Relaxed structures from a DFT study of the Si-terminated fluorite CoSi2(111) / 7 atomic planes of Ta-terminated rock-salt TaN(111) / Si-terminated fluorite CoSi2(111) junction

They can include metastable forms and reference structures, such as a clean host or a free molecule. Learned potentials proposed many of the starting structures, and made any amorphous part.

The stack (Co72N39Si144Ta52), relaxed in r2SCAN under constraints:
307
Lattice="11.2537 0 0 -5.6269 9.746 0 0 0 47" pbc="T T F"
Si 1.876 1.083 6.5
Si 5.627 1.083 6.5
Si 9.378 1.083 6.5
Si 0 4.332 6.5
Si 3.751 4.332 6.5
Si 7.502 4.332 6.5
Si -1.876 7.58 6.5
Si 1.876 7.58 6.5
Si 5.627 7.58 6.5
Co 0 0 7.272
Co 3.751 0 7.272
Co 7.502 0 7.272
Co -1.876 3.249 7.272
Co 1.876 3.249 7.272
Co 5.627 3.249 7.272
Co -3.751 6.497 7.272
Co 0 6.497 7.272
Co 3.751 6.497 7.272
Si 0 2.166 8.043
Si 3.751 2.166 8.043
Si 7.502 2.166 8.043
Si -1.876 5.414 8.043
Si 1.876 5.414 8.043
Si 5.627 5.414 8.043
Si -3.751 8.663 8.043
Si 0 8.663 8.043
Si 3.751 8.663 8.043
Si 0 0 9.574
Si 3.751 0 9.574
Si 7.502 0 9.574
Si -1.876 3.249 9.574
Si 1.876 3.249 9.574
Si 5.627 3.249 9.574
Si -3.751 6.497 9.574
Si 0 6.497 9.574
Si 3.751 6.497 9.574
Co 0 2.166 10.345
Co 3.751 2.166 10.345
Co 7.502 2.166 10.345
Co -1.876 5.414 10.345
Co 1.876 5.414 10.345
Co 5.627 5.414 10.345
Co -3.751 8.663 10.345
Co 0 8.663 10.345
Co 3.751 8.663 10.345
Si 1.876 1.083 11.117
Si 5.627 1.083 11.117
Si 9.378 1.083 11.117
Si 0 4.332 11.117
Si 3.751 4.332 11.117
Si 7.502 4.332 11.117
Si -1.876 7.58 11.117
Si 1.876 7.58 11.117
Si 5.627 7.58 11.117
Si 0.011 2.172 12.642
Si 3.719 2.169 12.643
Si 7.466 2.183 12.64
Si -1.884 5.42 12.644
Si 1.882 5.389 12.635
Si 5.634 5.431 12.644
Si -0.004 8.622 12.635
Si -3.763 8.653 12.641
Si 3.782 8.682 12.637
Co 5.569 1.048 13.401
Co 9.374 1.133 13.399
Co 0 4.329 13.419
Co 3.762 4.338 13.436
Co 1.93 7.541 13.398
Co 1.855 1.065 13.454
Co 7.496 4.354 13.46
Co -1.9 7.572 13.473
Co 5.634 7.586 13.493
Si 1.867 9.737 14.035
Si 0.018 6.511 14.148
Si 11.21 0.016 14.215
Si 1.887 3.248 14.178
Si 5.628 3.213 14.16
Si -1.876 3.28 14.209
Si 3.782 6.472 14.243
Si -1.918 9.728 14.221
Si 7.492 6.499 14.285
Si 5.56 0.995 15.646
Si 9.305 1.127 15.629
Si 0.032 4.383 15.644
Si 1.941 7.555 15.634
Si 1.845 1.068 15.701
Si 3.803 4.298 15.687
Si 7.511 4.32 15.707
Si -1.879 7.599 15.722
Si 5.6 7.584 15.738
Co 1.839 9.707 16.268
Co 5.634 3.112 16.481
Co 1.921 3.254 16.517
Co 0.095 6.527 16.471
Co 11.067 0.091 16.633
Co -1.876 3.366 16.646
Co 3.908 6.425 16.774
Co -2.035 9.664 16.758
Si -0.012 2.243 16.947
Co 7.48 6.503 16.861
Si 7.531 2 17.111
Si 1.948 5.516 17.104
Si -1.737 5.586 17.081
Si 3.82 2.059 17.153
Si 5.72 5.144 17.15
Si -4.038 8.725 17.15
Si 0.059 8.742 17.176
Si 3.53 8.669 17.188
Ta 0.229 4.252 18.55
Ta 1.723 1.361 18.686
Ta 3.468 4.101 18.661
Ta 9.549 1.933 18.975
Ta 1.838 9.646 19.098
Ta 4.579 0.474 19.201
Ta 6.429 2.869 19.2
Ta -0.201 7.202 19.198
Ta 5.058 8.855 19.209
Ta -2.577 5.131 19.322
Ta 2.82 6.867 19.26
Ta -3.127 8.026 19.31
Ta 5.772 5.938 19.45
N 1.807 3.276 19.812
N 0.013 0.984 19.986
N -1.177 3.691 20.024
N 2.823 0.132 20.404
N 3.886 5.392 20.396
N 7.873 1.614 20.455
N 7.076 4.411 20.54
N 4.988 2.205 20.582
N 1.165 6.365 20.621
N -1.879 6.835 20.576
N 6.415 7.813 20.559
N 3.187 8.48 20.574
N 0.225 9.097 20.555
Ta 0.22 2.653 21.222
Ta 3.026 2.013 21.489
Ta 2.221 4.692 21.517
Ta -0.626 5.384 21.539
Ta 9.495 0.486 21.576
Ta 8.611 3.27 21.634
Ta 5.237 4.148 21.564
Ta 7.549 6.286 21.645
Ta 4.551 7.144 21.627
Ta -4.627 9.627 21.636
Ta 6.213 0.998 21.999
Ta 1.371 7.996 22.013
Ta -1.366 8.668 22.011
N 7.883 0.012 22.84
N 4.263 0.907 22.799
N -0.322 7.018 22.823
N 6.665 2.92 22.909
N -3.276 8.068 22.936
N 3.651 3.678 23.002
N -2.43 5.123 22.966
N 5.83 5.788 22.977
N 2.867 6.65 22.951
N 4.995 8.832 22.98
N 1.784 1.17 23.129
N 9.374 1.999 23.133
N 0.763 4.745 23.083
Ta -0.196 1.037 23.937
Ta 1.762 3.113 23.906
Ta -0.98 3.767 23.91
Ta 3.039 0.015 24.35
Ta 4.082 5.443 24.317
Ta -1.809 6.967 24.315
Ta 6.313 7.571 24.278
Ta 2.974 8.462 24.329
Ta 7.76 1.542 24.414
Ta 5.027 2.153 24.37
Ta 6.986 4.423 24.419
Ta 1.079 6.343 24.366
Ta 0.195 9.169 24.673
N 8.652 3.349 25.267
N -4.455 9.39 25.325
N 0.28 2.654 25.363
N 2.283 4.824 25.369
N 7.664 6.195 25.369
N 4.444 7.372 25.362
N 9.281 0.42 25.521
N 5.163 3.968 25.543
N -0.712 5.508 25.454
N 3.24 1.806 25.602
N -1.415 8.572 25.88
N 1.516 8.232 25.982
N 6.078 1.157 26.076
Ta 5.696 5.893 26.481
Ta -3.323 7.967 26.604
Ta 5.102 8.969 26.596
Ta 1.481 1.328 26.742
Ta 9.864 2.139 26.657
Ta -2.551 4.901 26.739
Ta 2.824 6.727 26.669
Ta 3.406 3.68 26.802
Ta 0.568 4.384 26.82
Ta -0.19 7.22 26.924
Ta 7.667 0.146 27.248
Ta 6.2 3.047 27.228
Ta 4.39 0.448 27.282
Si 8.191 2.392 28.696
Si 0.423 2.474 28.749
Si 2.243 5.412 28.745
Si -1.248 5.547 28.806
Si 6.42 5.537 28.774
Si 4.056 8.602 28.765
Si -3.337 9.075 28.782
Si 4.341 2.442 28.944
Si 0.41 8.858 28.956
Co 9.889 1.063 29.145
Co 4.393 4.609 29.133
Co 6.123 7.742 29.075
Co -1.501 7.84 29.249
Co 2.422 1.435 29.289
Co 2.201 7.636 29.302
Co 6.191 1.29 29.387
Co 8.118 4.455 29.481
Co 0.492 4.473 29.654
Si 8.018 0.134 30.207
Si 0.506 0.195 30.174
Si 4.225 0.23 30.237
Si -3.237 6.686 30.214
Si 4.233 6.651 30.184
Si -1.346 3.33 30.286
Si 2.42 3.49 30.278
Si 6.219 3.456 30.252
Si 0.41 6.647 30.286
Si 6.128 7.756 31.626
Si 9.881 1.216 31.685
Si 2.38 1.301 31.715
Si 6.15 1.269 31.734
Si 4.297 4.528 31.677
Si 2.343 7.731 31.702
Si -1.405 7.783 31.706
Si 8.041 4.503 31.784
Si 0.503 4.506 31.885
Co 0.519 0.17 32.416
Co 4.258 6.688 32.424
Co 4.248 0.194 32.467
Co 8.02 0.154 32.459
Co -1.366 3.357 32.521
Co 6.13 3.438 32.488
Co 2.442 3.456 32.506
Co -3.268 6.693 32.462
Co 0.455 6.706 32.515
Si 0.548 2.323 33.278
Si 4.279 2.34 33.28
Si 7.99 2.317 33.273
Si -1.402 5.575 33.279
Si 2.379 5.632 33.275
Si 6.123 5.609 33.271
Si -3.25 8.848 33.271
Si 4.274 8.834 33.268
Si 0.498 8.865 33.268
Si 0.502 0.176 34.795
Si 4.254 0.176 34.795
Si 8.005 0.176 34.795
Si -1.373 3.425 34.795
Si 2.378 3.425 34.795
Si 6.129 3.425 34.795
Si -3.249 6.674 34.795
Si 0.502 6.674 34.795
Si 4.254 6.674 34.795
Co 0.502 2.342 35.566
Co 4.254 2.342 35.566
Co 8.005 2.342 35.566
Co -1.373 5.591 35.566
Co 2.378 5.591 35.566
Co 6.129 5.591 35.566
Co -3.249 8.839 35.566
Co 0.502 8.839 35.566
Co 4.254 8.839 35.566
Si 2.378 1.259 36.338
Si 6.129 1.259 36.338
Si 9.881 1.259 36.338
Si 0.502 4.508 36.338
Si 4.254 4.508 36.338
Si 8.005 4.508 36.338
Si -1.373 7.757 36.338
Si 2.378 7.757 36.338
Si 6.129 7.757 36.338
Si 0.502 2.342 37.868
Si 4.254 2.342 37.868
Si 8.005 2.342 37.868
Si -1.373 5.591 37.868
Si 2.378 5.591 37.868
Si 6.129 5.591 37.868
Si -3.249 8.839 37.868
Si 0.502 8.839 37.868
Si 4.254 8.839 37.868
Co 2.378 1.259 38.64
Co 6.129 1.259 38.64
Co 9.881 1.259 38.64
Co 0.502 4.508 38.64
Co 4.254 4.508 38.64
Co 8.005 4.508 38.64
Co -1.373 7.757 38.64
Co 2.378 7.757 38.64
Co 6.129 7.757 38.64
Si 0.502 0.176 39.412
Si 4.254 0.176 39.412
Si 8.005 0.176 39.412
Si -1.373 3.425 39.412
Si 2.378 3.425 39.412
Si 6.129 3.425 39.412
Si -3.249 6.674 39.412
Si 0.502 6.674 39.412
Si 4.254 6.674 39.412

The stack (Co72N39Si144Ta52), relaxed in r2SCAN under constraints:
307
Lattice="11.2537 0 0 -5.6269 9.746 0 0 0 47" pbc="T T F"
Si 1.876 1.083 6.5
Si 5.627 1.083 6.5
Si 9.378 1.083 6.5
Si 0 4.332 6.5
Si 3.751 4.332 6.5
Si 7.502 4.332 6.5
Si -1.876 7.58 6.5
Si 1.876 7.58 6.5
Si 5.627 7.58 6.5
Co 0 0 7.272
Co 3.751 0 7.272
Co 7.502 0 7.272
Co -1.876 3.249 7.272
Co 1.876 3.249 7.272
Co 5.627 3.249 7.272
Co -3.751 6.497 7.272
Co 0 6.497 7.272
Co 3.751 6.497 7.272
Si 0 2.166 8.043
Si 3.751 2.166 8.043
Si 7.502 2.166 8.043
Si -1.876 5.414 8.043
Si 1.876 5.414 8.043
Si 5.627 5.414 8.043
Si -3.751 8.663 8.043
Si 0 8.663 8.043
Si 3.751 8.663 8.043
Si 0 0 9.574
Si 3.751 0 9.574
Si 7.502 0 9.574
Si -1.876 3.249 9.574
Si 1.876 3.249 9.574
Si 5.627 3.249 9.574
Si -3.751 6.497 9.574
Si 0 6.497 9.574
Si 3.751 6.497 9.574
Co 0 2.166 10.345
Co 3.751 2.166 10.345
Co 7.502 2.166 10.345
Co -1.876 5.414 10.345
Co 1.876 5.414 10.345
Co 5.627 5.414 10.345
Co -3.751 8.663 10.345
Co 0 8.663 10.345
Co 3.751 8.663 10.345
Si 1.876 1.083 11.117
Si 5.627 1.083 11.117
Si 9.378 1.083 11.117
Si 0 4.332 11.117
Si 3.751 4.332 11.117
Si 7.502 4.332 11.117
Si -1.876 7.58 11.117
Si 1.876 7.58 11.117
Si 5.627 7.58 11.117
Si 0.012 2.182 12.637
Si 3.718 2.169 12.638
Si 7.458 2.181 12.635
Si -1.883 5.415 12.643
Si 1.881 5.384 12.637
Si 5.629 5.414 12.644
Si -0.002 8.615 12.635
Si -3.759 8.653 12.645
Si 3.782 8.683 12.635
Co 5.56 1.044 13.396
Co 1.858 1.074 13.448
Co 9.371 1.146 13.396
Co 0 4.335 13.446
Co 3.755 4.323 13.447
Co 1.932 7.539 13.398
Co 7.495 4.344 13.47
Co -1.893 7.564 13.473
Co 5.636 7.571 13.476
Si 1.867 9.742 14.023
Si 11.211 0.012 14.175
Si 1.874 3.243 14.202
Si 5.627 3.206 14.168
Si -1.874 3.288 14.224
Si 0.025 6.513 14.171
Si 3.785 6.464 14.233
Si -1.927 9.722 14.228
Si 7.497 6.494 14.285
Si 5.567 1.006 15.629
Si 9.33 1.152 15.629
Si 1.949 7.566 15.628
Si 1.816 1.071 15.698
Si 3.789 4.282 15.695
Si 7.511 4.314 15.713
Si 0.02 4.378 15.691
Si -1.874 7.592 15.717
Si 5.606 7.577 15.72
Co 1.858 9.734 16.256
Co 11.111 0.082 16.524
Co 5.617 3.091 16.512
Co 0.132 6.555 16.52
Co 1.879 3.246 16.573
Co -1.887 3.426 16.733
Co -2.052 9.637 16.744
Co 3.93 6.401 16.768
Co 7.503 6.494 16.856
Si -0.101 2.234 17.046
Si 1.993 5.464 17.047
Si 3.744 2.034 17.073
Si 7.579 2.005 17.119
Si 5.728 5.132 17.122
Si -1.695 5.616 17.109
Si -4.044 8.716 17.12
Si 3.561 8.666 17.127
Si 0.066 8.805 17.127
Ta 1.625 1.403 18.741
Ta 0.381 4.377 18.71
Ta 3.554 3.957 18.752
Ta 1.833 9.738 19.016
Ta 9.54 2.215 19.205
Ta 6.503 2.961 19.165
Ta 2.764 6.827 19.221
Ta -0.259 7.405 19.188
Ta 4.93 9.037 19.189
Ta 4.506 0.651 19.251
Ta -2.596 5.173 19.323
Ta -3.27 8.152 19.346
Ta 5.737 6.057 19.357
N 1.843 3.221 20.133
N -0.149 1.077 20.165
N 4.735 2.585 20.216
N 0.928 6.044 20.228
N -1.022 4.039 20.284
N 2.55 0.273 20.371
N 4.032 5.318 20.414
N 7.833 1.664 20.48
N 6.893 4.642 20.503
N -1.904 6.824 20.486
N 6.215 7.838 20.516
N 3.106 8.598 20.461
N 0.235 9.167 20.486
Ta 2.233 5.064 21.53
Ta 4.369 7.19 21.532
Ta -1.643 8.729 21.499
Ta 3.275 1.882 21.583
Ta 0.05 2.678 21.58
Ta 8.447 3.478 21.556
Ta 9.365 0.485 21.669
Ta 6.104 1.3 21.713
Ta 7.51 6.437 21.662
Ta 1.392 7.821 21.707
Ta -4.823 9.596 21.691
Ta 5.298 3.988 21.779
Ta -0.664 5.632 21.769
N 3.471 3.683 22.797
N 5.713 5.896 22.814
N -3.375 8.314 22.837
N 1.906 9.67 22.826
N 1.514 1.526 22.907
N 6.79 3.016 22.937
N 0.779 4.248 22.893
N -0.51 7.587 22.943
N 4.363 0.626 22.978
N 9.522 2.255 22.971
N -2.57 5.125 22.974
N 2.881 6.615 22.984
N 4.863 8.742 22.988
Ta 0.928 6.196 23.911
Ta -0.34 0.932 24.015
Ta -1.044 4.005 24.033
Ta 7.711 1.591 24.21
Ta 4.89 2.491 24.229
Ta -2.218 6.91 24.209
Ta 6.318 7.476 24.2
Ta 0.213 9.287 24.244
Ta 2.661 0.17 24.286
Ta 2.091 3.16 24.348
Ta 4.177 5.232 24.279
Ta 3.14 8.439 24.271
Ta 6.915 4.697 24.368
N 9.203 0.656 25.336
N 0.247 2.701 25.269
N 2.217 5.075 25.259
N 1.26 7.85 25.323
N -4.813 9.282 25.31
N -0.721 5.686 25.355
N -1.564 8.624 25.367
N 8.336 3.471 25.47
N 4.51 7.061 25.452
N 3.338 1.847 25.597
N 6.146 1.413 25.668
N 7.244 6.246 25.763
N 5.252 4.086 25.93
Ta 1.414 1.306 26.459
Ta 2.612 6.753 26.536
Ta 4.725 8.964 26.486
Ta 9.816 2.323 26.584
Ta -3.421 8.099 26.552
Ta 1.866 9.7 26.573
Ta 0.722 4.378 26.651
Ta 4.511 0.471 26.773
Ta -2.384 5.168 26.772
Ta -0.358 7.316 26.777
Ta 6.743 2.984 27.132
Ta 5.453 5.931 27.145
Ta 3.566 3.21 27.233
Si 1.411 8.255 28.639
Si 8.778 1.669 28.682
Si 1.373 2.159 28.724
Si -0.445 5.26 28.709
Si 3.279 5.3 28.672
Si 5.536 8.347 28.694
Si -2.096 8.371 28.696
Si 7.153 5.057 28.843
Si 5.126 1.936 28.875
Co -0.4 0.817 28.977
Co 3.214 0.901 29.099
Co 8.958 3.878 29.116
Co 3.533 7.429 29.052
Co 6.917 0.747 29.234
Co 5.188 4.11 29.31
Co -3.985 7.211 29.26
Co 1.486 4.194 29.364
Co -0.37 7.31 29.554
Si 7.075 2.928 30.15
Si -0.423 2.993 30.117
Si 5.267 6.263 30.13
Si -4.12 9.477 30.103
Si 3.326 9.464 30.094
Si 3.294 3.049 30.172
Si -2.213 6.152 30.194
Si 1.538 6.303 30.194
Si -0.485 9.47 30.2
Si -0.406 0.815 31.54
Si 3.312 0.846 31.602
Si 7.062 0.793 31.634
Si -2.287 4.02 31.616
Si -4.114 7.296 31.633
Si 3.39 7.338 31.599
Si 1.463 4.103 31.682
Si 5.214 4.08 31.653
Si -0.398 7.314 31.793
Co -4.171 9.479 32.346
Co 3.347 9.496 32.338
Co -0.407 2.961 32.366
Co 3.338 2.986 32.404
Co 7.09 2.967 32.385
Co -2.277 6.17 32.427
Co 1.531 6.27 32.431
Co 5.237 6.256 32.383
Co -0.461 9.515 32.428
Si 1.459 1.889 33.186
Si 5.213 1.921 33.193
Si 8.972 1.892 33.188
Si -0.37 5.131 33.193
Si 7.082 5.131 33.185
Si 3.375 5.151 33.192
Si -2.315 8.375 33.189
Si 1.467 8.441 33.195
Si 5.218 8.418 33.186
Si -0.411 2.981 34.711
Si 3.34 2.981 34.711
Si 7.091 2.981 34.711
Si -2.287 6.23 34.711
Si 1.465 6.23 34.711
Si 5.216 6.23 34.711
Si -4.162 9.478 34.711
Si -0.411 9.478 34.711
Si 3.34 9.478 34.711
Co 1.465 1.898 35.483
Co 5.216 1.898 35.483
Co 8.967 1.898 35.483
Co -0.411 5.147 35.483
Co 3.34 5.147 35.483
Co 7.091 5.147 35.483
Co -2.287 8.395 35.483
Co 1.465 8.395 35.483
Co 5.216 8.395 35.483
Si -0.411 0.815 36.255
Si 3.34 0.815 36.255
Si 7.091 0.815 36.255
Si -2.287 4.064 36.255
Si 1.465 4.064 36.255
Si 5.216 4.064 36.255
Si -4.162 7.312 36.255
Si -0.411 7.312 36.255
Si 3.34 7.312 36.255
Si 1.465 1.898 37.785
Si 5.216 1.898 37.785
Si 8.967 1.898 37.785
Si -0.411 5.147 37.785
Si 3.34 5.147 37.785
Si 7.091 5.147 37.785
Si -2.287 8.395 37.785
Si 1.465 8.395 37.785
Si 5.216 8.395 37.785
Co -0.411 0.815 38.557
Co 3.34 0.815 38.557
Co 7.091 0.815 38.557
Co -2.287 4.064 38.557
Co 1.465 4.064 38.557
Co 5.216 4.064 38.557
Co -4.162 7.312 38.557
Co -0.411 7.312 38.557
Co 3.34 7.312 38.557
Si -0.411 2.981 39.329
Si 3.34 2.981 39.329
Si 7.091 2.981 39.329
Si -2.287 6.23 39.329
Si 1.465 6.23 39.329
Si 5.216 6.23 39.329
Si -4.162 9.478 39.329
Si -0.411 9.478 39.329
Si 3.34 9.478 39.329

The stack (Co72N39Si144Ta52), relaxed in r2SCAN under constraints:
307
Lattice="11.2537 0 0 -5.6269 9.746 0 0 0 47" pbc="T T F"
Si 1.876 1.083 6.5
Si 5.627 1.083 6.5
Si 9.378 1.083 6.5
Si 0 4.332 6.5
Si 3.751 4.332 6.5
Si 7.502 4.332 6.5
Si -1.876 7.58 6.5
Si 1.876 7.58 6.5
Si 5.627 7.58 6.5
Co 0 0 7.272
Co 3.751 0 7.272
Co 7.502 0 7.272
Co -1.876 3.249 7.272
Co 1.876 3.249 7.272
Co 5.627 3.249 7.272
Co -3.751 6.497 7.272
Co 0 6.497 7.272
Co 3.751 6.497 7.272
Si 0 2.166 8.043
Si 3.751 2.166 8.043
Si 7.502 2.166 8.043
Si -1.876 5.414 8.043
Si 1.876 5.414 8.043
Si 5.627 5.414 8.043
Si -3.751 8.663 8.043
Si 0 8.663 8.043
Si 3.751 8.663 8.043
Si 0 0 9.574
Si 3.751 0 9.574
Si 7.502 0 9.574
Si -1.876 3.249 9.574
Si 1.876 3.249 9.574
Si 5.627 3.249 9.574
Si -3.751 6.497 9.574
Si 0 6.497 9.574
Si 3.751 6.497 9.574
Co 0 2.166 10.345
Co 3.751 2.166 10.345
Co 7.502 2.166 10.345
Co -1.876 5.414 10.345
Co 1.876 5.414 10.345
Co 5.627 5.414 10.345
Co -3.751 8.663 10.345
Co 0 8.663 10.345
Co 3.751 8.663 10.345
Si 1.876 1.083 11.117
Si 5.627 1.083 11.117
Si 9.378 1.083 11.117
Si 0 4.332 11.117
Si 3.751 4.332 11.117
Si 7.502 4.332 11.117
Si -1.876 7.58 11.117
Si 1.876 7.58 11.117
Si 5.627 7.58 11.117
Si 0.004 2.174 12.641
Si 3.717 2.171 12.644
Si 7.46 2.185 12.64
Si -1.894 5.421 12.643
Si 1.876 5.388 12.636
Si 5.628 5.435 12.645
Si -0.009 8.62 12.636
Si -3.773 8.66 12.643
Si 3.776 8.685 12.637
Co 5.565 1.046 13.398
Co 9.366 1.137 13.401
Co -0.015 4.331 13.418
Co 3.761 4.339 13.436
Co 1.926 7.54 13.399
Co 1.852 1.074 13.455
Co 7.488 4.356 13.461
Co -1.914 7.57 13.459
Co 5.625 7.591 13.5
Si 1.864 9.736 14.043
Si 0.007 6.517 14.142
Si 11.204 0.022 14.216
Si 5.623 3.21 14.164
Si -1.887 3.282 14.22
Si 1.877 3.259 14.177
Si 3.78 6.472 14.249
Si -1.923 9.724 14.22
Si 7.479 6.501 14.291
Si 5.579 0.987 15.637
Si 9.3 1.131 15.635
Si 0.015 4.397 15.645
Si 1.935 7.552 15.637
Si 1.829 1.085 15.698
Si 3.793 4.313 15.692
Si 7.496 4.32 15.711
Si -1.902 7.598 15.71
Si 5.585 7.601 15.754
Co 1.854 9.692 16.281
Co 5.628 3.094 16.486
Co 1.897 3.3 16.505
Co 0.064 6.54 16.455
Co 11.079 0.117 16.613
Co -1.906 3.379 16.669
Co -2.034 9.654 16.718
Co 3.922 6.403 16.797
Co 7.464 6.516 16.87
Si -0.051 2.268 16.954
Si 7.537 1.98 17.128
Si 3.783 2.053 17.063
Si -1.758 5.587 17.075
Si 1.937 5.573 17.142
Si 5.726 5.117 17.165
Si -4.039 8.731 17.153
Si 3.563 8.651 17.205
Si 0.048 8.758 17.153
Ta 0.237 4.291 18.538
Ta 1.726 1.363 18.589
Ta 3.498 4 18.685
Ta 9.589 1.964 19.095
Ta 1.836 9.651 19.071
Ta 4.571 0.524 19.25
Ta 6.446 2.93 19.202
Ta -0.157 7.228 19.174
Ta -2.585 5.2 19.33
Ta 2.833 6.788 19.313
Ta 5.785 6 19.407
Ta -3.185 8.081 19.352
Ta 4.917 8.964 19.358
N 1.797 3.292 19.8
N 0.147 1.064 19.923
N -1.133 3.807 20.079
N 4.653 2.535 20.159
N 2.671 0.233 20.34
N 7.852 1.688 20.426
N 3.997 5.29 20.454
N -1.812 6.811 20.538
N 6.323 7.861 20.547
N 0.281 9.077 20.529
N 7.018 4.514 20.569
N 1.159 6.295 20.612
N 3.108 8.498 20.585
Ta 0.25 2.689 21.236
Ta 6.091 1.277 21.634
Ta 2.223 4.673 21.57
Ta -0.596 5.398 21.574
Ta 7.543 6.397 21.633
Ta 4.497 7.133 21.6
Ta -1.562 8.697 21.601
Ta -4.734 9.666 21.638
Ta 9.311 0.512 21.673
Ta 3.257 1.845 21.657
Ta 8.607 3.344 21.654
Ta 5.273 3.978 21.685
Ta 1.478 7.955 21.964
N 7.47 0.09 22.911
N 6.757 2.891 22.877
N 5.802 5.87 22.934
N 2.857 6.54 22.933
N -3.336 8.162 22.891
N 4.485 0.607 23.017
N -2.442 5.203 22.969
N -0.32 7.408 22.961
N 4.887 8.864 22.993
N 1.747 1.205 23.129
N 3.629 3.639 23.066
N 0.712 4.806 23.121
N 9.317 2.041 23.161
Ta -0.234 1.086 23.923
Ta 1.709 3.146 23.903
Ta -1.034 3.805 23.934
Ta 3.002 8.444 24.24
Ta 5.033 2.331 24.338
Ta 6.883 4.468 24.301
Ta 4.081 5.397 24.32
Ta -1.949 6.979 24.307
Ta 6.282 7.649 24.275
Ta 7.689 1.601 24.427
Ta 1.095 6.374 24.386
Ta 0.225 9.154 24.402
Ta -2.719 9.701 24.364
N 8.548 3.414 25.31
N 7.513 6.209 25.335
N -4.573 9.485 25.329
N 0.221 2.686 25.37
N 2.259 4.827 25.387
N -0.736 5.544 25.391
N 4.444 7.368 25.361
N 9.211 0.453 25.506
N 3.258 1.807 25.584
N 5.18 3.997 25.675
N -1.387 8.696 25.772
N 1.487 8.272 25.869
N 6.068 1.238 26.038
Ta 5.662 5.915 26.496
Ta -3.294 8.008 26.534
Ta 2.79 6.773 26.639
Ta 5.043 9.027 26.569
Ta 1.467 1.365 26.718
Ta 9.799 2.197 26.686
Ta -2.519 5.043 26.659
Ta 3.352 3.688 26.828
Ta 0.53 4.418 26.808
Ta -0.258 7.312 26.839
Ta 7.625 0.137 27.219
Ta 4.396 0.511 27.226
Ta 6.215 3.06 27.28
Si 0.402 2.486 28.723
Si 2.236 5.425 28.727
Si 4.033 8.594 28.744
Si -3.367 9.1 28.723
Si 8.126 2.305 28.788
Si 6.369 5.539 28.791
Si -1.251 5.56 28.767
Si 0.376 8.842 28.918
Si 4.32 2.433 28.951
Co 6.109 7.755 29.048
Co 9.875 1.055 29.118
Co 4.368 4.59 29.155
Co -1.543 7.843 29.179
Co 2.396 1.446 29.264
Co 2.184 7.645 29.291
Co 6.155 1.263 29.385
Co 8.104 4.426 29.394
Co 0.472 4.486 29.631
Si 7.995 0.11 30.194
Si 0.492 0.195 30.153
Si 4.187 0.216 30.208
Si 6.2 3.447 30.232
Si 4.213 6.648 30.164
Si -3.254 6.679 30.173
Si -1.359 3.336 30.26
Si 2.392 3.497 30.262
Si 0.387 6.655 30.26
Si 6.105 7.755 31.601
Si 9.859 1.209 31.664
Si 2.355 1.3 31.692
Si 6.12 1.257 31.723
Si 4.273 4.523 31.67
Si 8.023 4.497 31.734
Si 2.319 7.725 31.689
Si -1.433 7.779 31.673
Si 0.481 4.505 31.862
Co 7.995 0.148 32.44
Co 0.496 0.166 32.395
Co 4.218 0.185 32.442
Co -3.291 6.682 32.42
Co 4.236 6.686 32.405
Co -1.391 3.353 32.491
Co 6.118 3.434 32.461
Co 2.415 3.451 32.489
Co 0.426 6.705 32.488
Si 6.101 5.605 33.246
Si -3.278 8.836 33.247
Si 4.252 8.831 33.246
Si 0.471 8.861 33.247
Si 0.52 2.319 33.254
Si 4.257 2.336 33.253
Si 7.97 2.312 33.251
Si -1.429 5.57 33.253
Si 2.353 5.629 33.252
Si 0.471 0.173 34.77
Si 4.222 0.173 34.77
Si 7.974 0.173 34.77
Si -1.404 3.422 34.77
Si 2.347 3.422 34.77
Si 6.098 3.422 34.77
Si -3.28 6.67 34.77
Si 0.471 6.67 34.77
Si 4.222 6.67 34.77
Co 0.471 2.339 35.542
Co 4.222 2.339 35.542
Co 7.974 2.339 35.542
Co -1.404 5.587 35.542
Co 2.347 5.587 35.542
Co 6.098 5.587 35.542
Co -3.28 8.836 35.542
Co 0.471 8.836 35.542
Co 4.222 8.836 35.542
Si 2.347 1.256 36.314
Si 6.098 1.256 36.314
Si 9.849 1.256 36.314
Si 0.471 4.504 36.314
Si 4.222 4.504 36.314
Si 7.974 4.504 36.314
Si -1.404 7.753 36.314
Si 2.347 7.753 36.314
Si 6.098 7.753 36.314
Si 0.471 2.339 37.844
Si 4.222 2.339 37.844
Si 7.974 2.339 37.844
Si -1.404 5.587 37.844
Si 2.347 5.587 37.844
Si 6.098 5.587 37.844
Si -3.28 8.836 37.844
Si 0.471 8.836 37.844
Si 4.222 8.836 37.844
Co 2.347 1.256 38.616
Co 6.098 1.256 38.616
Co 9.849 1.256 38.616
Co 0.471 4.504 38.616
Co 4.222 4.504 38.616
Co 7.974 4.504 38.616
Co -1.404 7.753 38.616
Co 2.347 7.753 38.616
Co 6.098 7.753 38.616
Si 0.471 0.173 39.387
Si 4.222 0.173 39.387
Si 7.974 0.173 39.387
Si -1.404 3.422 39.387
Si 2.347 3.422 39.387
Si 6.098 3.422 39.387
Si -3.28 6.67 39.387
Si 0.471 6.67 39.387
Si 4.222 6.67 39.387
